Relaxed structures: I4/mmm Pt2Si(100) on Pna21 ZnSiN2(100)

4 cells of Pt2Si(100) on 3 of ZnSiN2(100), with [001] along [010]; the film is strained by +4.9% and −4.4% in the plane and +0.6% along its normal. The learned potential PET-MAD placed the film on the substrate, for up to three pairs of terminations. DFT then relaxed up to 6 Å on each side of the interface, with the rest of the substrate held and the rest of the film rigid, and the same atoms of each slab alone.

The strained slab of I4/mmm Pt2Si(100) alone (48 Pt and 24 Si atoms), relaxed in r2SCAN+rVV10:
72
Lattice="0 6.2443 0 -15.0559 0 0 0 0 23.04" pbc="T T F"
Pt -11.491 1.004 6.606
Pt -7.727 1.003 6.606
Pt -3.963 1.003 6.606
Pt -0.199 1.004 6.606
Pt -11.491 4.359 6.605
Pt -7.727 4.359 6.605
Pt -3.963 4.359 6.605
Pt -0.199 4.359 6.605
Si -13.373 5.803 6.604
Si -9.609 5.803 6.604
Si -5.845 5.803 6.604
Si -2.081 5.803 6.604
Si -11.491 2.682 8.412
Si -7.727 2.682 8.412
Si -3.963 2.682 8.412
Si -0.199 2.682 8.412
Pt -13.373 1.125 8.578
Pt -9.609 1.125 8.578
Pt -5.845 1.125 8.578
Pt -2.081 1.125 8.578
Pt -13.373 4.238 8.579
Pt -9.609 4.238 8.579
Pt -5.845 4.238 8.579
Pt -2.081 4.238 8.579
Pt -11.491 1.161 10.527
Pt -7.727 1.161 10.527
Pt -3.963 1.161 10.527
Pt -0.199 1.161 10.527
Pt -11.491 4.205 10.527
Pt -7.727 4.205 10.527
Pt -3.963 4.205 10.527
Pt -0.199 4.205 10.527
Si -13.373 5.805 10.539
Si -9.609 5.805 10.539
Si -5.845 5.805 10.539
Si -2.081 5.805 10.539
Pt -13.373 1.075 12.511
Pt -9.609 1.075 12.511
Pt -5.846 1.075 12.511
Pt -2.082 1.075 12.511
Si -11.49 2.683 12.507
Si -7.726 2.683 12.507
Si -3.962 2.683 12.507
Si -0.198 2.683 12.507
Pt -13.374 4.292 12.511
Pt -9.61 4.292 12.511
Pt -5.846 4.292 12.511
Pt -2.082 4.292 12.511
Pt -11.492 1.121 14.458
Pt -7.729 1.121 14.458
Pt -3.965 1.121 14.458
Pt -0.201 1.121 14.458
Pt -11.493 4.244 14.459
Pt -7.729 4.244 14.459
Pt -3.965 4.244 14.459
Pt -0.201 4.244 14.459
Si -13.374 5.804 14.62
Si -9.611 5.804 14.62
Si -5.847 5.804 14.62
Si -2.083 5.804 14.62
Pt -13.376 1.212 16.441
Pt -9.612 1.212 16.441
Pt -5.848 1.212 16.441
Pt -2.084 1.212 16.441
Si -11.493 2.678 16.422
Si -7.729 2.678 16.422
Si -3.965 2.678 16.422
Si -0.201 2.678 16.422
Pt -13.375 4.14 16.436
Pt -9.612 4.14 16.436
Pt -5.848 4.14 16.436
Pt -2.084 4.14 16.436
